Relaxed crystal structures

MgNi2F6 (P-31m), relaxed in r2SCAN+U+rVV10:
{"group": "P-31m", "cell": {"a": 5.027, "c": 4.407}, "sites": [["Mg", "1a", 0, 0, 0], ["Ni", "2d", "1/3", "2/3", 0.5], ["F", "6k", 0.3306, 0, 0.2543]]}

NiSiF6 (R-3), relaxed in r2SCAN+U+rVV10:
{"group": "R-3", "cell": {"a": 4.749, "c": 12.814}, "sites": [["Ni", "3a", 0, 0, 0], ["Si", "3b", 0, 0, 0.5], ["F", "18f", 0.3139, 0.3667, 0.0905]]}

Ni(BF4)F (C2/c), relaxed in r2SCAN+U+rVV10:
{"group": "C2/c", "cell": {"a": 6.67, "b": 7.797, "c": 6.973, "beta": 115.94}, "sites": [["Ni", "4b", 0, 0.5, 0], ["B", "4e", 0, 0.1614, 0.25], ["F", "8f", 0.165, 0.058, 0.4016], ["F", "8f", 0.0949, 0.265, 0.1472], ["F", "4e", 0, 0.5963, 0.25]]}

LiNiF6 (R-3), relaxed in r2SCAN+U+rVV10:
{"group": "R-3", "cell": {"a": 4.7, "c": 12.651}, "sites": [["Li", "3a", 0, 0, 0], ["Ni", "3b", 0, 0, 0.5], ["F", "18f", 0.3403, 0.3625, 0.0871]]}

AgNiF6 (P-1), relaxed in r2SCAN+U+rVV10:
{"group": "P-1", "cell": {"a": 5.162, "b": 5.452, "c": 5.578, "alpha": 51.51, "beta": 55.24, "gamma": 53.34}, "sites": [["Ag", "1a", 0, 0, 0], ["Ni", "1h", 0.5, 0.5, 0.5], ["F", "2i", 0.6878, 0.4512, 0.1424], ["F", "2i", 0.0931, 0.7311, 0.4438], ["F", "2i", 0.4376, 0.1114, 0.7257]]}

Ni(BF4)F (I-4), relaxed in r2SCAN+U+rVV10:
{"group": "I-4", "cell": {"a": 8.875, "c": 7.667}, "sites": [["Ni", "8g", 0.165, 0.0578, 0.1313], ["B", "8g", 0.3981, 0.807, -0.0027], ["F", "8g", 0.1368, 0.0476, 0.8734], ["F", "8g", 0.3533, 0.929, 0.1086], ["F", "8g", 0.2714, 0.7607, 0.8964], ["F", "8g", 0.4336, 0.684, 0.1111], ["F", "8g", 0.5164, 0.8428, 0.8977]]}

Ni(BF4)F (I-4), relaxed in r2SCAN+U:
{"group": "I-4", "cell": {"a": 9.032, "c": 7.766}, "sites": [["Ni", "8g", 0.1634, 0.0577, 0.1293], ["B", "8g", 0.3922, 0.8082, 0.0019], ["F", "8g", 0.1339, 0.0464, 0.8743], ["F", "8g", 0.3486, 0.9304, 0.1084], ["F", "8g", 0.2672, 0.7615, 0.9036], ["F", "8g", 0.4274, 0.6889, 0.1164], ["F", "8g", 0.508, 0.8416, 0.9021]]}

Ni(BF4)F (Pnma), relaxed in r2SCAN+U+rVV10:
{"group": "Pnma", "cell": {"a": 7.379, "b": 6.046, "c": 7.583}, "sites": [["Ni", "4a", 0, 0, 0], ["B", "4c", 0.6529, 0.25, 0.1484], ["F", "4c", 0.4966, 0.25, 0.0597], ["F", "8d", 0.7579, 0.0592, 0.1221], ["F", "4c", 0.9574, 0.25, 0.8526], ["F", "4c", 0.1133, 0.25, 0.1592]]}

Ni(BF4)F (P-1), relaxed in r2SCAN+U+rVV10:
{"group": "P-1", "cell": {"a": 4.991, "b": 5.138, "c": 7.013, "alpha": 106.71, "beta": 109.19, "gamma": 95.38}, "sites": [["Ni", "1a", 0, 0, 0], ["Ni", "1b", 0, 0, 0.5], ["B", "2i", 0.3332, 0.6237, 0.2669], ["F", "2i", 0.1217, 0.6444, 0.3586], ["F", "2i", 0.1343, 0.9447, 0.7695], ["F", "2i", 0.2746, 0.7512, 0.1099], ["F", "2i", 0.3338, 0.3449, 0.173], ["F", "2i", 0.3949, 0.2455, 0.5699]]}

Ni(BF4)F (Pnma), relaxed in r2SCAN+U+rVV10:
{"group": "Pnma", "cell": {"a": 7.164, "b": 6.366, "c": 6.93}, "sites": [["Ni", "4c", 0.1211, 0.25, 0.2537], ["B", "4c", 0.8732, 0.25, 0.8499], ["F", "4c", 0.7113, 0.25, 0.9629], ["F", "4c", 0.0334, 0.25, 0.9681], ["F", "8d", 0.876, 0.4279, 0.7323], ["F", "4c", 0.8699, 0.25, 0.3415]]}

CuNiF6 (R-3), relaxed in r2SCAN+U+rVV10:
{"group": "R-3", "cell": {"a": 4.811, "c": 12.999}, "sites": [["Cu", "3a", 0, 0, 0], ["Ni", "3b", 0, 0, 0.5], ["F", "18f", 0.0012, 0.3626, 0.7501]]}

CuNiF6 (P-1), relaxed in HSE06:
{"group": "P-1", "cell": {"a": 5.096, "b": 5.141, "c": 5.23, "alpha": 55.68, "beta": 57.29, "gamma": 56.74}, "sites": [["Cu", "1a", 0, 0, 0], ["Ni", "1h", 0.5, 0.5, 0.5], ["F", "2i", 0.7554, 0.3646, 0.1246], ["F", "2i", 0.1344, 0.7418, 0.3771], ["F", "2i", 0.3811, 0.1302, 0.7451]]}

Ni(BF4)F (P4/n), relaxed in r2SCAN+U+rVV10:
{"group": "P4/n", "origin": 2, "cell": {"a": 6.205, "c": 3.842}, "sites": [["Ni", "2c", 0.25, 0.25, 0.2007], ["B", "2a", 0.25, 0.75, 0], ["F", "2c", 0.25, 0.25, 0.701], ["F", "8g", 0.0757, 0.6886, 0.7904]]}
